Relaxed point defects in Ba3Y2WO9 (Immm)

Each is one defect in a periodic cell, named by the atoms that it adds and removes. Nearby atoms may have rearranged, and its site needn't be the most stable one. Unless it was free, the lattice is the bulk crystal's, which may come from another functional.

O in place of one Y atom (Ba12O37W4Y7, charge -1), loosely relaxed in r2SCAN:
60
Lattice="-3.0163 -4.2731 9.0445 3.0163 4.2731 9.0445 -6.0325 8.5462 0" pbc="T T T"
O -6.203 8.283 2.101
Ba -2.953 2.076 2.977
Ba -3.174 6.448 2.958
O 0.018 2.505 3.121
O -6.094 5.989 3.135
O -1.566 4.345 4.223
O -4.805 4.211 4.563
O -4.166 8.482 4.622
O -1.647 0.013 4.791
Ba 0.004 2.062 5.81
Ba -6.029 6.482 5.837
O -3.125 1.953 5.941
W -3.031 0.019 6.02
Y -3.023 4.26 5.998
O -2.968 6.558 6.083
W -2.997 8.524 6.057
O -7.219 4.341 7.111
O -1.268 4.018 7.234
O -4.529 8.505 7.312
O -4.474 0.031 7.401
O -1.715 0.149 7.498
O 1.754 4.239 7.625
O -1.804 8.528 7.635
O -4.231 4.283 7.792
Ba -3.063 -2.082 8.976
Y 0.023 4.205 8.959
Y -6.034 4.312 8.979
O -0.055 6.401 9.049
Y -6.024 8.544 9.026
Y -0.025 8.552 9.049
Ba -3.021 2.187 9.065
Ba -2.913 6.344 9.074
Ba -3.016 10.689 9.058
O -6.213 2.142 9.17
O -6.311 6.455 9.249
O 0.315 2.086 9.413
O -8.033 4.39 10.377
O -1.588 4.193 10.543
O -4.191 8.31 10.509
O -4.305 0.079 10.565
O 1.658 4.674 10.614
O -1.601 0.168 10.769
O -1.508 8.432 10.845
O -4.86 4.284 10.914
W -3.045 0.074 12.04
Ba 0.052 2.218 12.038
Ba -6.284 6.306 11.978
W -3.048 8.43 12.042
Y -3.072 4.261 12.111
O -3.096 2.024 12.192
O -2.896 6.48 12.219
O -4.621 8.338 13.172
O -1.732 0.124 13.517
O -1.365 4.183 13.712
O -4.452 4.246 14.001
Y -5.999 8.532 15.01
Ba -3.002 2.06 15.105
O 0.028 2.341 15.12
O -6.034 6.189 15.094
Ba -3.019 6.432 15.08

O in place of one Y atom (Ba12O37W4Y7, charge -3), loosely relaxed in r2SCAN:
60
Lattice="-3.0163 -4.2731 9.0445 3.0163 4.2731 9.0445 -6.0325 8.5462 0" pbc="T T T"
Y -3.005 4.284 0.057
Ba -2.7 1.868 2.885
O 0.051 2.47 2.909
Ba -3.096 6.486 3.048
O -5.887 6.027 3.333
O -4.425 3.953 4.171
O -1.21 4.176 4.527
O -1.759 0.134 4.759
O -4.44 8.602 4.921
Ba -6.064 6.527 5.934
O -2.904 6.591 5.867
Ba 0.012 2.102 6.019
Y -3.034 4.274 5.973
W -3.022 0.01 6.094
W -3.004 8.544 6.105
O -3.09 1.944 6.23
O 1.182 4.333 7.107
O -4.787 4.545 7.12
O -1.568 -0.103 7.404
O -1.514 8.488 7.355
O -4.284 -0.185 7.592
O -4.253 8.314 7.569
O -1.805 4.318 7.7
O -7.794 4.373 7.692
O -5.868 2.108 8.726
O -0.007 2.086 8.676
Ba -2.815 -2.034 9.011
Y -0.002 4.232 9.01
Y -5.984 4.291 8.999
Ba -2.974 2.207 9.075
Ba -2.956 6.329 9.114
Y -5.917 8.575 9.123
O -0.223 6.436 9.16
O -6.176 6.469 9.342
Ba -2.887 10.976 9.426
O 1.948 4.734 10.063
O -4.278 4.185 10.422
O -1.727 0.271 10.587
O -1.743 8.653 10.566
O -7.236 3.971 10.743
O -4.468 0.142 10.805
O -1.354 4.092 10.813
O -4.435 8.666 10.811
O 1.361 3.711 10.915
Ba -6.329 6.064 12.022
O -3.034 6.53 11.96
W -2.982 0.043 12.073
Y -3.004 4.273 12.123
W -2.964 8.478 12.091
Ba -0.01 2.116 12.152
O -3.04 1.993 12.346
O -1.443 -0.042 13.236
O -4.245 8.389 13.564
O -4.73 4.396 13.677
O -1.503 4.336 13.921
O 0.016 2.311 14.957
Ba -3.011 6.449 15.139
Y -6.05 8.509 15.067
Ba -3.045 2.135 15.167
O -6.045 6.205 15.223

O in place of one W atom (Ba12O37W3Y8, charge -2, atomic moments summing to 1.8 μB), loosely relaxed in r2SCAN:
60
Lattice="-3.0163 -4.2731 9.0445 3.0163 4.2731 9.0445 -6.0325 8.5462 0" pbc="T T T"
Ba -2.978 2.024 2.933
O -5.963 6.228 2.974
Ba -3.039 6.312 3.01
Y -5.983 8.546 2.998
O 0.067 2.351 3.265
O -4.481 4.236 4.138
O -1.653 -0.058 4.597
O -1.198 4.261 4.562
O -4.263 8.418 4.585
O -3.042 8.408 5.292
O -2.963 1.888 5.784
O -3.014 6.231 5.946
Y -3.065 4.113 6
W -3.011 0.013 6.069
Ba 0.124 2.138 6.129
Ba -5.844 6.404 6.06
O -4.829 3.938 7.193
O 1.184 4.519 7.199
O -1.6 0.143 7.367
O -1.297 8.643 7.455
O -4.22 0.068 7.569
O -4.591 8.326 7.596
O -1.798 4.077 7.746
O -7.833 4.245 7.724
O -5.779 6.503 8.694
Ba -2.961 10.48 8.689
Ba -2.986 6.476 8.791
O 0.309 2.096 9.033
Y -0.018 4.256 9.029
Ba -3.069 -2.259 9.052
Y -6.001 0.001 9.058
Y -0.13 0.037 9.136
Ba -3.127 2.234 9.099
Y -6.033 4.298 9.05
O -0.043 6.42 9.178
O -6.023 2.132 9.415
O -4.212 4.402 10.352
O -1.853 -0.079 10.549
O 1.683 4.408 10.508
O -1.843 8.467 10.536
O -7.376 4.714 10.759
O -4.503 -0.109 10.902
O -1.251 4.143 10.913
O -4.554 8.489 10.863
W -3.012 8.518 12.045
W -3.028 0.006 12.13
O -3.165 1.962 12.065
Ba 0.141 2.232 12.052
Y -2.983 4.274 12.053
Ba -6.052 6.478 12.157
O -3.068 6.576 12.231
O -1.44 0.222 13.154
O -4.964 4.217 13.403
O -4.238 8.682 13.542
O -1.541 4.213 13.926
O -6.23 6.573 14.885
Y -0.063 0.119 15.049
O 0.115 2.397 15.07
Ba -3.306 6.363 15.111
Ba -3.278 2.233 15.169

O in place of one W atom (Ba12O37W3Y8, charge -4), loosely relaxed in r2SCAN:
60
Lattice="-3.0163 -4.2731 9.0445 3.0163 4.2731 9.0445 -6.0325 8.5462 0" pbc="T T T"
Ba -3.057 2.073 2.944
Y -0.004 0.004 3.047
Ba -3.116 6.373 3.022
O -6.159 6.234 3.105
O 0.332 2.375 3.169
O -4.593 4.369 4.295
O -1.381 4.049 4.36
O -4.271 8.43 4.489
O -1.606 0.259 4.682
O -3.024 8.464 5.236
O -3.44 1.814 5.814
O -2.516 -1.833 5.953
Y -2.984 4.055 6.026
W -3.017 -0.012 6.077
Ba 0.203 2.028 6.072
O -2.851 6.109 6.213
Ba -5.663 6.429 6.171
O -1.708 0.352 7.441
O -4.671 4.111 7.354
O -4.259 -0.272 7.509
O -1.506 3.68 7.544
O 1.424 4.814 7.45
O -4.668 8.475 7.528
O -7.646 4.076 7.559
Ba -2.98 10.434 8.51
Ba -3.118 6.544 8.812
Y 0.008 4.269 9.042
O -6.309 6.456 9.026
Ba -2.946 -2.261 9.09
Y -5.979 -0.039 9.071
Y -0.051 0.066 9.065
Ba -3.065 2.216 9.143
Y -6.031 4.245 9.083
O -0.497 6.415 9.189
O 0.486 2.147 9.31
O -5.706 2.072 9.425
O -4.303 4.631 10.44
O -4.341 -0.309 10.716
O -1.71 0.206 10.685
O -7.489 4.205 10.71
O 1.537 4.675 10.672
O -1.726 8.653 10.651
O -1.407 3.978 10.785
O -4.416 8.356 10.758
O -3.394 1.942 12.032
Ba 0.076 2.198 12.016
W -3.025 0.016 12.101
Y -3.023 4.265 12.072
Ba -6.014 6.415 12.087
W -3.021 8.551 12.066
O -2.868 6.593 12.244
O -1.648 0.396 13.352
O -4.899 4.291 13.352
O -4.377 8.525 13.425
O -1.444 3.921 13.806
O -6.345 6.706 14.859
Y -0.041 0.207 15.045
Ba -3.237 6.495 15.096
Ba -3.325 2.286 15.197
O -4.211 4.531 16.458

O in place of one W atom (Ba12O37W3Y8, charge -3, atomic moments summing to 0.9 μB), loosely relaxed in r2SCAN:
60
Lattice="-3.0163 -4.2731 9.0445 3.0163 4.2731 9.0445 -6.0325 8.5462 0" pbc="T T T"
Ba -2.989 2.052 2.95
O -6.019 6.238 2.959
Ba -3.073 6.334 2.977
Y -5.996 8.527 2.984
O 0.16 2.316 3.267
O -4.473 4.273 4.121
O -1.681 -0.027 4.593
O -1.2 4.214 4.557
O -4.274 8.406 4.613
O -3.042 8.473 5.287
O -3.151 1.886 5.771
Y -3.055 4.125 5.997
O -2.968 6.239 5.984
W -3.016 0.006 6.071
Ba 0.236 2.071 6.101
Ba -5.798 6.483 6.147
O -4.85 4.152 7.158
O 1.224 4.369 7.213
O -1.599 0.277 7.331
O -1.249 8.743 7.437
O -4.191 -0.025 7.593
O -4.588 8.581 7.603
O -7.815 4.02 7.711
O -1.799 4.051 7.737
Ba -3.032 10.413 8.684
O -6.303 6.417 8.824
Ba -2.993 6.536 8.754
Ba -2.954 -2.261 9.025
Y -6.02 4.251 9.044
Y -0.018 4.262 9.04
Y -5.975 0.004 9.055
Y -0.044 -0.002 9.067
Ba -3.021 2.184 9.125
O -0.248 6.426 9.065
O -5.741 2.114 9.405
O 0.074 2.115 9.359
O -4.202 4.559 10.331
O 1.683 4.526 10.508
O -1.81 8.533 10.542
O -1.863 -0.07 10.568
O -7.307 4.393 10.83
O -4.497 8.415 10.818
O -4.499 -0.21 10.901
O -1.247 4.24 10.968
O -3.212 1.957 12.01
Ba 0.095 2.197 12.024
Y -3.009 4.296 12.043
Ba -6.053 6.43 12.035
W -3.018 -0.01 12.119
W -3.005 8.537 12.055
O -3.019 6.599 12.277
O -1.473 0.276 13.197
O -4.981 4.209 13.382
O -4.221 8.724 13.516
O -1.553 4.083 13.936
O -6.146 6.591 14.677
Y -0.012 0.108 15.035
Ba -3.263 6.425 15.109
Ba -3.279 2.216 15.189
O 0.197 2.38 15.162

Ba in place of one O atom (Ba13O35W4Y8, charge +4), loosely relaxed in r2SCAN:
60
Lattice="-3.0163 -4.2731 9.0445 3.0163 4.2731 9.0445 -6.0325 8.5462 0" pbc="T T T"
O -0.053 2.321 2.789
Y -0.126 -0.094 2.899
Ba -3.194 2.327 3.066
Ba -2.973 6.509 3.077
O -6.114 6.214 3.242
O -1.488 4.193 4.258
O -1.792 0.09 4.518
O -4.764 4.211 4.486
O -4.453 8.555 4.728
Ba -0.38 2.083 5.352
O -2.895 6.63 5.937
W -3.053 -0.017 6.03
O -3.169 1.92 6.003
Ba -6.015 6.365 6.041
Y -2.972 4.272 6.072
W -3.055 8.536 6.074
O -3.274 10.525 6.237
O -1.564 0.126 7.345
O -1.299 3.757 7.441
O -7.499 4.297 7.413
O -1.689 8.57 7.449
O -4.308 -0.261 7.458
O 1.456 4.684 7.469
O -4.46 8.372 7.477
O -4.339 4.627 7.602
Ba 0.993 2.318 8.031
O -5.859 2.098 8.834
Ba -2.96 -2.313 8.983
Y -5.904 -0.02 8.987
Ba -3.139 2.245 9.043
Y -5.943 4.29 9.04
Y -0.135 -0.19 9.134
Ba -3.165 6.578 9.117
Y -0.201 4.614 9.172
O -6.291 6.419 9.346
Ba -2.346 10.644 9.347
O -0.507 6.575 9.462
O 1.513 3.744 10.295
O -4.363 0.073 10.6
O -1.665 0.296 10.639
O -1.508 3.816 10.641
O -4.36 8.734 10.573
O -7.503 4.085 10.681
O -4.567 4.197 10.734
O -1.573 8.731 10.851
O -2.979 6.632 11.949
W -3.051 0.071 11.971
Ba -0.014 2.155 12.135
Y -3.008 4.3 12.102
Ba -6.121 6.248 12.089
W -3.054 8.575 12.1
O -3.139 1.937 12.27
O -4.512 8.4 13.32
O -1.722 -0.123 13.353
O -1.497 4.22 13.839
O -4.716 4.505 13.797
O 0.152 2.347 14.925
Y -0.015 0.02 15.02
Ba -3.004 2.111 15.017
Ba -3.082 6.477 15.103

Ba in place of one Y atom (Ba13O36W4Y7, charge -1), loosely relaxed in r2SCAN:
60
Lattice="-3.0163 -4.2731 9.0445 3.0163 4.2731 9.0445 -6.0325 8.5462 0" pbc="T T T"
Ba -2.97 2.108 2.961
O 0.229 2.361 3.036
O -6.256 6.194 3.025
Ba -3.057 6.446 2.959
Y -0.002 0.002 3.089
O -1.447 4.058 4.361
O -4.591 4.506 4.37
O -1.613 0.165 4.714
O -4.4 8.373 4.692
O -3.3 1.96 5.853
O -2.721 6.595 5.868
W -3.046 0.019 6.012
Y -3.015 4.274 5.962
Ba -5.995 6.344 6.049
W -2.988 8.529 6.016
Ba -0.041 2.206 6.074
O -4.479 -0.16 7.337
O -1.869 0.337 7.4
O -1.495 4.14 7.432
O -4.52 4.415 7.445
O -4.192 8.217 7.384
O -1.577 8.724 7.358
O 1.578 4.8 7.48
O -6.691 6.269 8.521
O 0.599 2.253 8.592
Y -6.03 0.011 9.028
Ba -3.074 2.254 9.009
Y -6.075 4.279 9.016
Y 0.037 4.271 9.026
Ba -2.968 6.288 9.002
Ba -3.113 -2.174 9.085
Ba -6.042 8.518 9.144
Ba -2.954 10.714 9.078
O -0.35 6.461 9.221
O -5.666 2.098 9.253
O -1.549 3.849 10.583
O -4.512 4.74 10.596
O -4.379 -0.172 10.691
O -7.508 4.153 10.708
O 1.455 4.415 10.725
O -1.63 8.717 10.703
O -1.763 0.438 10.845
O -4.246 8.129 10.822
W -3.072 0.029 12.101
Ba -0.004 2.255 12.11
Y -3.027 4.278 12.075
Ba -6.031 6.297 12.135
W -2.958 8.521 12.098
O -3.372 1.96 12.285
O -2.66 6.599 12.29
O -1.699 0.108 13.495
O -4.338 8.447 13.481
O -1.391 4.115 13.658
O -4.632 4.448 13.678
O 0.231 2.377 14.973
O -6.287 6.171 14.973
Ba -3.009 2.121 15.106
Ba -3.01 6.41 15.098
Y -6.025 8.542 15.08
O -4.581 7.97 16.511

Y in place of one O atom (Ba12O35W4Y9, charge +1), loosely relaxed in r2SCAN:
60
Lattice="-3.0163 -4.2731 9.0445 3.0163 4.2731 9.0445 -6.0325 8.5462 0" pbc="T T T"
Ba -2.973 6.407 2.822
Ba -2.996 2.122 2.937
O 0.012 2.422 2.869
Y -6.059 8.481 3.03
O -6.069 6.155 3.314
O -1.573 4.301 4.12
O -4.706 4.072 4.384
O -1.236 0.273 4.936
O -3.197 6.526 5.522
Ba -0.298 3.097 5.848
Y -3.162 4.307 5.942
W -2.908 8.247 6.006
W -2.895 0.014 6.07
Ba -6.197 6.039 6.058
O -2.982 1.975 6.156
O -3.424 10.386 6.183
Y -5.422 9.147 6.401
O 1.419 4.67 7.303
O -1.52 -0.162 7.447
O -4.267 -0.147 7.369
O -4.583 4.483 7.445
O -1.565 4.615 7.396
O -1.55 8.653 7.437
O -7.631 4.206 7.467
O -4.289 7.953 7.677
O 0.293 1.969 8.299
O -5.817 2.086 8.881
Ba -3.04 -2.241 8.983
Ba -3.104 2.258 9.002
Y 0.03 4.22 9.006
Y -0.04 8.525 9.024
Ba -2.992 10.62 8.986
Y -6.074 4.262 9.087
Ba -2.964 6.226 9.107
Y -6.025 8.463 9.248
O -6.38 6.413 9.413
O 0.029 6.398 9.351
O -4.309 0.141 10.509
O -1.492 3.896 10.55
O -1.668 0.384 10.619
O 1.5 3.988 10.63
O -4.461 4.233 10.602
O -7.504 3.997 10.742
O -4.42 8.688 10.748
O -1.656 8.676 10.693
W -3.04 0.099 11.899
O -2.966 6.583 11.903
Ba -0.023 2.162 12.094
Y -2.961 4.277 12.087
Ba -6.015 6.19 12.123
W -3.028 8.516 12.058
O -3.089 1.987 12.267
O -1.655 0.012 13.298
O -4.418 8.315 13.432
O -1.117 4.381 13.636
O -4.503 4.41 13.736
O 0.174 2.391 14.81
Y -6.1 8.362 14.993
Ba -2.934 2.312 15.094
Ba -3.04 6.381 15.171

Y in place of one O atom (Ba12O35W4Y9, charge +3), loosely relaxed in r2SCAN:
60
Lattice="-3.0163 -4.2731 9.0445 3.0163 4.2731 9.0445 -6.0325 8.5462 0" pbc="T T T"
Ba -2.95 6.394 2.844
O 0.01 2.446 2.906
Ba -3.02 2.131 2.953
Y -6.08 8.476 3.003
O -6.012 6.156 3.299
O -1.559 4.32 4.127
O -4.673 4.062 4.387
O -1.258 0.225 4.898
O -3.019 6.582 5.592
Ba -0.245 3.126 5.825
Y -3.119 4.337 5.95
W -2.858 8.364 5.992
O -3.509 10.28 6.032
W -2.92 0.018 6.08
O -2.949 1.958 6.131
Ba -6.176 6.016 6.094
Y -5.608 9.1 6.476
O 1.403 4.641 7.271
O -4.303 -0.115 7.368
O -4.628 4.351 7.401
O -1.562 4.585 7.429
O -1.556 -0.174 7.468
O -7.68 4.187 7.511
O -1.717 8.458 7.519
O -4.329 7.982 7.625
O 0.243 1.93 8.246
O -6.039 2.056 8.885
Ba -3.027 -2.236 8.978
Ba -3.067 2.275 8.987
Y 0.042 4.214 9.005
Y -0.024 8.49 9.046
Ba -2.991 10.602 8.983
Y -6.084 4.245 9.118
Ba -2.993 6.242 9.097
O -6.308 6.418 9.334
Y -6.034 8.484 9.3
O 0.099 6.378 9.354
O -4.317 0.173 10.506
O 1.632 3.912 10.51
O -4.37 4.165 10.499
O -1.672 0.381 10.631
O -1.413 3.924 10.616
O -1.655 8.628 10.706
O -4.425 8.679 10.79
O -7.336 4.174 10.969
W -3.052 0.12 11.899
O -2.997 6.578 11.93
Y -2.956 4.277 12.037
Ba -6.04 6.346 12.015
Ba -0.006 2.17 12.101
W -2.994 8.516 12.074
O -3.099 2.003 12.282
O -1.642 0.057 13.291
O -4.368 8.336 13.472
O -4.762 4.459 13.595
O -1.165 4.364 13.675
O 0.156 2.377 14.839
Y -6.076 8.433 14.979
Ba -2.89 2.275 15.09
Ba -2.937 6.467 15.196

Y in place of one O atom (Ba12O35W4Y9, charge +5), loosely relaxed in r2SCAN:
60
Lattice="-3.0163 -4.2731 9.0445 3.0163 4.2731 9.0445 -6.0325 8.5462 0" pbc="T T T"
Ba -2.95 6.404 2.783
Ba -2.972 2.105 2.879
O 0.029 2.485 2.945
Y -6.023 8.551 3.108
O -5.824 6.196 3.33
O -1.456 4.356 4.192
O -4.622 4.048 4.417
O -1.374 0.043 4.934
O -4.335 9.27 5.148
O -3.1 6.545 5.584
Ba 0.019 3.06 5.755
Y -2.981 4.202 5.948
W -2.99 8.265 6.04
W -3.085 0.043 6.092
Ba -5.989 5.921 6.062
O -2.751 1.917 6.188
Y -0.079 0.456 6.664
O -4.491 0.031 7.307
O -1.42 4.636 7.348
O -7.519 4.187 7.379
O 1.595 4.295 7.368
O -1.748 8.522 7.379
O -4.463 4.321 7.452
O -4.33 8.092 7.466
O -1.82 -0.31 7.597
O 0.022 1.888 8.28
O -6.113 2.089 8.955
Ba -3.029 2.266 9.045
Y 0.057 4.221 9
Y -0.03 8.523 9.046
Ba -2.997 -2.235 9.112
Y -6.02 4.278 9.084
Ba -2.998 6.202 9.131
Ba -2.902 10.848 9.148
O 0.22 6.397 9.178
O -6.032 6.475 9.267
Y -5.933 8.531 9.46
O -4.294 0.187 10.523
O -1.472 4.079 10.59
O -4.468 4.186 10.63
O -1.625 0.347 10.662
O 1.566 4.023 10.672
O -1.575 8.555 10.72
O -7.458 4.236 10.791
O -4.295 8.863 10.767
W -3.027 0.159 11.922
O -3.037 6.614 11.936
Ba -6 6.309 12.007
Ba 0.001 2.298 12.108
Y -2.979 4.307 12.087
W -2.923 8.534 12.087
O -3.045 2.039 12.263
O -1.556 0.105 13.305
O -4.34 8.41 13.427
O -1.218 4.48 13.669
O -4.743 4.525 13.823
Y 0.057 0.254 14.928
O -0.055 2.403 14.867
Ba -2.933 2.194 15.156
Ba -2.964 6.498 15.202

Y in place of one O atom (Ba12O35W4Y9, charge +2, atomic moments summing to 0.7 μB), loosely relaxed in r2SCAN:
60
Lattice="-3.0163 -4.2731 9.0445 3.0163 4.2731 9.0445 -6.0325 8.5462 0" pbc="T T T"
Ba -2.956 6.392 2.822
O 0.028 2.427 2.897
Ba -3.002 2.127 2.951
Y -6.074 8.472 3.016
O -6.06 6.152 3.308
O -1.567 4.3 4.118
O -4.696 4.074 4.387
O -1.243 0.259 4.921
O -3.099 6.555 5.543
Ba -0.262 3.128 5.845
Y -3.144 4.314 5.946
W -2.905 8.304 5.995
W -2.908 0.011 6.074
Ba -6.187 6.024 6.069
O -3.5 10.35 6.107
O -2.969 1.965 6.153
Y -5.526 9.134 6.437
O 1.416 4.664 7.291
O -4.286 -0.141 7.361
O -4.593 4.449 7.435
O -1.563 4.614 7.406
O -1.534 -0.16 7.456
O -7.648 4.162 7.482
O -1.619 8.621 7.464
O -4.314 7.96 7.641
O 0.276 1.942 8.275
O -5.846 2.073 8.894
Ba -3.046 -2.239 8.982
Ba -3.096 2.259 9.006
Y 0.03 4.221 9.005
Y -0.043 8.511 9.03
Ba -3.003 10.619 8.978
Y -6.081 4.253 9.096
Ba -2.981 6.231 9.1
Y -6.037 8.467 9.279
O -6.369 6.413 9.374
O 0.049 6.391 9.36
O -4.308 0.128 10.507
O -1.67 0.385 10.626
O -1.461 3.897 10.575
O 1.558 3.948 10.57
O -4.429 4.237 10.571
O -1.66 8.67 10.698
O -7.422 4.067 10.847
O -4.425 8.671 10.763
W -3.045 0.104 11.899
O -2.96 6.583 11.908
Ba -0.019 2.167 12.099
Y -2.956 4.278 12.073
Ba -6.019 6.233 12.075
W -3.016 8.515 12.064
O -3.11 1.992 12.26
O -1.652 0.048 13.295
O -4.399 8.313 13.441
O -1.127 4.369 13.649
O -4.561 4.447 13.717
O 0.178 2.382 14.826
Y -6.091 8.385 14.984
Ba -2.925 2.3 15.084
Ba -3.003 6.405 15.179

Y in place of one O atom (Ba12O35W4Y9, charge +4, atomic moments summing to 0.9 μB), loosely relaxed in r2SCAN:
60
Lattice="-3.0163 -4.2731 9.0445 3.0163 4.2731 9.0445 -6.0325 8.5462 0" pbc="T T T"
Ba -2.941 6.381 2.801
Ba -3.031 2.145 2.938
O -0.017 2.458 2.914
Y -0.075 -0.047 2.99
O -5.969 6.17 3.309
O -1.538 4.365 4.143
O -4.648 4.057 4.383
O -1.225 0.181 4.935
O -3.252 6.639 5.504
O -3.78 10.019 5.716
Ba -0.191 3.115 5.777
Y -3.094 4.352 5.945
W -2.944 0.033 6.086
O -2.896 1.95 6.139
Ba -6.145 5.976 6.107
W -2.898 8.346 6.059
Y 0.283 0.528 6.587
O -4.328 -0.093 7.348
O 1.423 4.574 7.269
O -4.589 4.336 7.428
O -1.526 4.661 7.379
O -1.641 8.423 7.435
O -1.613 -0.222 7.512
O -7.663 4.122 7.476
O -4.267 8.051 7.641
O 0.162 1.909 8.252
O -6.092 2.054 8.926
Ba -3.03 -2.215 9.008
Ba -3.062 2.283 9.01
Y 0.034 4.228 8.984
Y -0.012 8.485 9.044
Ba -2.967 10.64 9.042
Y -6.084 4.243 9.122
Ba -3 6.218 9.136
O -6.255 6.417 9.296
O 0.162 6.381 9.344
Y -6.018 8.471 9.371
O -4.311 0.187 10.498
O 1.635 3.902 10.493
O -4.394 4.178 10.54
O -1.673 0.376 10.622
O -1.428 3.973 10.604
O -1.653 8.603 10.691
O -4.415 8.709 10.813
O -7.33 4.205 11.008
W -3.049 0.13 11.894
O -2.997 6.581 11.942
Ba -5.974 6.309 12.047
Ba -0.024 2.206 12.078
Y -2.963 4.28 12.071
W -2.974 8.522 12.084
O -3.076 2.014 12.26
O -1.62 0.065 13.275
O -4.338 8.342 13.478
O -4.639 4.426 13.748
O -1.124 4.369 13.661
O 0.143 2.359 14.842
Y -0.018 0.08 14.937
Ba -2.89 2.257 15.085
Ba -2.941 6.473 15.189

Y in place of one Ba atom (Ba11O36W4Y9, charge +1), loosely relaxed in r2SCAN:
60
Lattice="-3.0163 -4.2731 9.0445 3.0163 4.2731 9.0445 -6.0325 8.5462 0" pbc="T T T"
O -1.247 0.595 1.388
Ba -3.022 2.109 2.907
O -6.339 6.195 2.988
Ba -3.035 6.427 3.005
Y -6.02 8.544 3.02
O 0.279 2.347 3.174
O -1.479 4.143 4.221
O -4.712 4.468 4.363
O -1.728 0.185 4.587
O -4.474 8.394 4.75
O -2.788 6.622 5.933
W -2.998 -0.028 6.033
Ba -0.062 2.121 6.023
Y -3.037 4.273 5.991
Ba -6.041 6.343 6.041
O -3.273 1.92 6.058
W -3.053 8.529 6.054
O -1.562 0.213 7.3
O -7.47 3.88 7.367
O -1.39 4.106 7.362
O -1.641 8.711 7.403
O -4.494 4.672 7.491
O -4.363 8.261 7.47
O -4.195 -0.369 7.568
Y -3.307 -2.178 9.033
Y -0.06 -0.087 9.044
Y -6.003 0.023 9.042
O 0.354 2.051 9.049
Ba -2.985 2.19 9.045
Y -6.096 4.318 9.045
Y 0.063 4.259 9.047
Ba -2.911 6.333 9.041
O -7.065 6.436 9.037
O -0.25 6.46 9.047
Ba -2.977 10.678 9.045
O -5.601 2.127 9.053
O -4.197 -0.371 10.529
O -4.478 4.677 10.586
O -4.369 8.256 10.629
O -7.446 3.904 10.747
O -1.373 4.112 10.745
O -1.646 8.706 10.68
O -1.564 0.207 10.787
O -3.27 1.921 12.03
Ba -6.042 6.337 12.044
W -3.051 8.529 12.035
W -2.997 -0.03 12.056
Ba -0.061 2.114 12.067
Y -3.035 4.274 12.098
O -2.788 6.622 12.163
O -4.463 8.401 13.352
O -1.72 0.188 13.498
O -4.72 4.463 13.718
O -1.486 4.138 13.879
O 0.281 2.346 14.929
O -6.341 6.194 15.094
Ba -3.038 6.432 15.084
Y -6.021 8.541 15.068
Ba -3.024 2.107 15.176
O -1.263 0.593 16.688

Y in place of one W atom (Ba12O36W3Y9, charge -3), loosely relaxed in r2SCAN:
60
Lattice="-3.0163 -4.2731 9.0445 3.0163 4.2731 9.0445 -6.0325 8.5462 0" pbc="T T T"
Ba -3.023 2.078 2.921
Y -0.003 -0.002 3.041
O -6.335 6.188 3.017
Ba -3.086 6.477 3.007
O 0.312 2.346 3.056
O -1.378 4.001 4.318
O -4.671 4.451 4.355
O -4.571 8.189 4.552
O -1.643 0.21 4.679
O -3.317 1.899 5.936
O -2.582 6.353 5.915
W -3.016 0 6.028
Y -3.001 4.247 5.967
Ba -0.009 2.106 6.052
Ba -5.962 6.387 6.061
Y -3.015 8.546 6.053
O -4.359 -0.198 7.414
O -1.686 0.201 7.424
O -1.504 3.863 7.443
O -7.533 4.036 7.433
O -4.521 4.515 7.447
O 1.512 4.678 7.452
O -4.572 8.165 7.575
O -1.477 8.931 7.591
Y -6.036 4.273 9.046
Y -0.002 4.273 9.006
Ba -3.055 6.368 8.991
Ba -2.973 10.727 8.99
Ba -3.047 -2.225 9.063
Y -6.018 0.03 9.057
O 0.405 2.094 9.127
Ba -2.976 2.225 9.062
O -0.403 6.453 9.118
Y -6.052 8.516 9.057
O -5.57 2.125 9.211
O -6.493 6.421 9.213
O -7.612 3.944 10.564
O -1.469 3.967 10.629
O -4.471 4.601 10.58
O 1.456 4.582 10.64
O -4.345 -0.252 10.679
O -1.681 0.252 10.688
O -4.379 8.315 10.688
O -1.643 8.776 10.7
Ba 0 2.2 11.962
W -3.017 8.546 12.034
W -3.017 0 12.051
O -3.332 1.927 12.098
Y -3.014 4.275 12.086
Ba -5.969 6.343 12.057
O -2.718 6.631 12.064
O -1.65 0.275 13.373
O -4.392 8.369 13.386
O -4.459 4.629 13.614
O -1.361 4.059 13.712
Y -0.015 0.025 15.01
O 0.298 2.374 14.988
O -6.469 6.466 14.953
Ba -3.01 2.166 15.097
Ba -3.091 6.432 15.11

W in place of one O atom (Ba12O35W5Y8, charge +2, atomic moments summing to 1.5 μB), loosely relaxed in r2SCAN:
60
Lattice="-3.0163 -4.2731 9.0445 3.0163 4.2731 9.0445 -6.0325 8.5462 0" pbc="T T T"
Ba -3.004 2.089 3.032
O 0.06 2.377 2.997
Y -0.039 0.009 3.106
Ba -3.045 6.504 3.053
O -5.968 6.286 3.195
O -1.362 4.31 4.333
O -4.718 4.305 4.439
O -4.172 8.565 4.626
O -1.409 0.309 5.121
Ba 0.735 2.256 5.647
O -3.26 2.053 5.74
Y -3.051 4.299 5.981
O -2.916 6.573 6.045
W -3.196 -0.033 6.105
Ba -5.99 6.488 6.149
W -2.871 8.526 6.101
W -1.651 1.59 6.952
O -4.625 -0.06 7.324
O -1.475 3.507 7.362
O -7.355 4.483 7.358
O -4.357 8.6 7.368
O -1.686 -0.31 7.613
O 1.633 4.051 7.557
O -1.712 8.476 7.6
O -4.338 4.364 7.656
O -0.069 6.319 8.897
O -6.128 2.11 9.016
Y -0.021 4.218 9.037
Ba -3.006 -2.21 9.085
Y -6.043 4.337 9.099
Ba -3.043 6.405 9.102
Y -0.037 8.496 9.102
Y -5.964 8.568 9.087
Ba -2.844 10.78 9.081
O -5.839 6.537 9.23
Ba -3.39 2.298 9.39
O -1.724 4.17 10.418
O -7.766 4.349 10.514
O -4.352 -0.022 10.634
O -4.316 8.846 10.614
O -1.586 0.158 10.686
O 1.281 4.098 10.821
O -1.599 8.563 10.767
O -4.755 4.238 10.909
W -3.009 0.059 12.031
Ba -5.966 6.406 11.958
O -3.071 6.671 12.03
O -3.069 1.983 12.106
Y -3.006 4.343 12.138
W -3.011 8.625 12.082
Ba -0.076 2.157 12.155
O -4.473 8.547 13.299
O -1.602 0.109 13.371
O -1.279 4.246 13.539
O -4.404 4.188 13.944
O -0.031 2.283 14.96
Ba -2.968 2.107 15.064
O -5.748 6.198 15.063
Y -5.918 8.637 15.058
Ba -2.999 6.519 15.188
